Relaxed point defects in PdNi5Al2 (P4/mmm)

Each is one defect in a periodic cell, named by the atoms that it adds and removes. Nearby atoms may have rearranged, and its site needn't be the most stable one. Unless it was free, the lattice is the bulk crystal's, which may come from another functional.

One Al vacancy (Al15Ni40Pd8, net moment 15.9 μB), relaxed in r2SCAN:
63
Lattice="-10.151 0 0 0 -10.151 0 5.0755 5.0755 7.2062" pbc="T T T"
Al -7.622 -10.143 0
Pd -5.076 -10.146 0
Al -2.529 -10.143 0
Pd 0 -10.073 0
Ni -7.638 -7.613 0
Al -5.076 -7.613 0
Ni -2.513 -7.613 0
Pd 0 -5.154 0
Al -7.622 -5.084 0
Pd -5.076 -5.081 0
Al -2.529 -5.084 0
Ni -7.616 -2.538 0
Al -5.076 -2.538 0
Ni -2.535 -2.538 0
Al 0 -2.538 0
Ni -8.845 -8.821 1.799
Ni -6.391 -8.842 1.801
Ni -3.76 -8.842 1.801
Ni -1.306 -8.821 1.799
Ni -8.845 -6.406 1.799
Ni -6.391 -6.385 1.801
Ni -3.76 -6.385 1.801
Ni -1.306 -6.406 1.799
Ni -8.847 -3.773 1.787
Ni -6.388 -3.769 1.799
Ni -3.763 -3.769 1.799
Ni -1.304 -3.773 1.787
Ni -8.847 -1.302 1.787
Ni -6.388 -1.306 1.799
Ni -3.763 -1.306 1.799
Ni -1.304 -1.302 1.787
Pd -5.076 -5.073 3.606
Al -2.538 -5.076 3.603
Pd 0 -5.078 3.6
Al 2.538 -5.076 3.603
Ni -7.615 -2.538 3.592
Al -5.076 -2.538 3.595
Ni -2.536 -2.538 3.592
Al 0 -2.538 3.596
Pd -5.076 -0.002 3.606
Al -2.538 0 3.603
Pd 0 0.002 3.6
Al 2.538 0 3.603
Al -5.076 2.538 3.61
Ni -2.54 2.538 3.614
Al 0 2.538 3.611
Ni 2.54 2.538 3.614
Ni -1.315 -3.767 5.405
Ni 1.315 -3.767 5.405
Ni -3.769 -3.745 5.407
Ni 3.769 -3.745 5.407
Ni -3.769 -1.33 5.407
Ni -1.315 -1.309 5.405
Ni 1.315 -1.309 5.405
Ni 3.769 -1.33 5.407
Ni -3.772 1.302 5.419
Ni -1.312 1.306 5.407
Ni 1.312 1.306 5.407
Ni 3.772 1.302 5.419
Ni -3.772 3.773 5.419
Ni -1.312 3.769 5.407
Ni 1.312 3.769 5.407
Ni 3.772 3.773 5.419
